Relaxed crystal structures

Pd3S4 (Fd-3m), relaxed in r2SCAN:
{"group": "Fd-3m", "origin": 2, "cell": {"a": 10.041}, "sites": [["Pd", "8a", 0.125, 0.125, 0.125], ["Pd", "16d", 0.5, 0.5, 0.5], ["S", "32e", 0.2601, 0.2601, 0.2601]]}

CuV2S4 (Fd-3m), relaxed in r2SCAN:
{"group": "Fd-3m", "origin": 2, "cell": {"a": 9.857}, "sites": [["Cu", "8a", 0.125, 0.125, 0.125], ["V", "16d", 0.5, 0.5, 0.5], ["S", "32e", 0.2557, 0.2557, 0.2557]]}

MgTi2S4 (Fd-3m), relaxed in r2SCAN:
{"group": "Fd-3m", "origin": 2, "cell": {"a": 10.351}, "sites": [["Mg", "8a", 0.125, 0.125, 0.125], ["Ti", "16d", 0.5, 0.5, 0.5], ["S", "32e", 0.2591, 0.2591, 0.2591]]}

CdTi2S4 (Fd-3m), relaxed in r2SCAN:
{"group": "Fd-3m", "origin": 2, "cell": {"a": 10.464}, "sites": [["Cd", "8a", 0.125, 0.125, 0.125], ["Ti", "16d", 0.5, 0.5, 0.5], ["S", "32e", 0.2619, 0.2619, 0.2619]]}

MgTi2Se4 (Fd-3m), relaxed in r2SCAN:
{"group": "Fd-3m", "origin": 2, "cell": {"a": 10.9}, "sites": [["Mg", "8a", 0.125, 0.125, 0.125], ["Ti", "16d", 0.5, 0.5, 0.5], ["Se", "32e", 0.259, 0.259, 0.259]]}

CdTi2Se4 (Fd-3m), relaxed in r2SCAN:
{"group": "Fd-3m", "origin": 2, "cell": {"a": 10.999}, "sites": [["Cd", "8a", 0.125, 0.125, 0.125], ["Ti", "16d", 0.5, 0.5, 0.5], ["Se", "32e", 0.2614, 0.2614, 0.2614]]}

ZnTi2Se4 (Fd-3m), relaxed in r2SCAN:
{"group": "Fd-3m", "origin": 2, "cell": {"a": 10.707}, "sites": [["Zn", "8a", 0.125, 0.125, 0.125], ["Ti", "16d", 0.5, 0.5, 0.5], ["Se", "32e", 0.256, 0.256, 0.256]]}

ZnTi2Te4 (Fd-3m), relaxed in r2SCAN:
{"group": "Fd-3m", "origin": 2, "cell": {"a": 11.591}, "sites": [["Zn", "8a", 0.125, 0.125, 0.125], ["Ti", "16d", 0.5, 0.5, 0.5], ["Te", "32e", 0.2558, 0.2558, 0.2558]]}

CdTi2Te4 (Fd-3m), relaxed in r2SCAN:
{"group": "Fd-3m", "origin": 2, "cell": {"a": 11.873}, "sites": [["Cd", "8a", 0.125, 0.125, 0.125], ["Ti", "16d", 0.5, 0.5, 0.5], ["Te", "32e", 0.2606, 0.2606, 0.2606]]}

GeV2N4 (Fd-3m), relaxed in PBEsol:
{"group": "Fd-3m", "origin": 2, "cell": {"a": 8.157}, "sites": [["Ge", "8a", 0.125, 0.125, 0.125], ["V", "16d", 0.5, 0.5, 0.5], ["N", "32e", 0.2556, 0.2556, 0.2556]]}

HgTi2Te4 (Fd-3m), relaxed in r2SCAN:
{"group": "Fd-3m", "origin": 2, "cell": {"a": 11.867}, "sites": [["Hg", "8a", 0.125, 0.125, 0.125], ["Ti", "16d", 0.5, 0.5, 0.5], ["Te", "32e", 0.2611, 0.2611, 0.2611]]}

CdTi2Se4 (C2/m), relaxed in r2SCAN:
{"group": "C2/m", "cell": {"a": 14.224, "b": 3.702, "c": 6.442, "beta": 114.58}, "sites": [["Cd", "2a", 0, 0, 0], ["Ti", "4i", 0.2544, 0, 0.296], ["Se", "4i", 0.1229, 0, 0.4729], ["Se", "4i", 0.354, 0, 0.0133]]}

CdTi2Se4 (C2/m), relaxed in r2SCAN:
{"group": "C2/m", "cell": {"a": 13.374, "b": 3.708, "c": 6.388, "beta": 95.76}, "sites": [["Cd", "2a", 0, 0, 0], ["Ti", "4i", 0.2497, 0, 0.7154], ["Se", "4i", 0.1301, 0, 0.3827], ["Se", "4i", 0.3557, 0, 0.0996]]}

ZnTi2Te4 (C2/m), relaxed in r2SCAN:
{"group": "C2/m", "cell": {"a": 14.753, "b": 3.936, "c": 6.953, "beta": 118.12}, "sites": [["Zn", "2a", 0, 0, 0], ["Ti", "4i", 0.2507, 0, 0.2972], ["Te", "4i", 0.1114, 0, 0.4541], ["Te", "4i", 0.3622, 0, 0.0284]]}

ZnTi2Te4 (Cm), relaxed in r2SCAN:
{"group": "Cm", "cell": {"a": 15.784, "b": 3.959, "c": 6.914, "beta": 117.39}, "sites": [["Zn", "2a", 0.059, 0, 0.742], ["Ti", "2a", 0.2806, 0, 0.3138], ["Ti", "2a", 0.7898, 0, 0.9258], ["Te", "2a", 0.1837, 0, 0.6033], ["Te", "2a", 0.8809, 0, 0.6346], ["Te", "2a", 0.4155, 0, 0.1756], ["Te", "2a", 0.6465, 0, 1.0637]]}
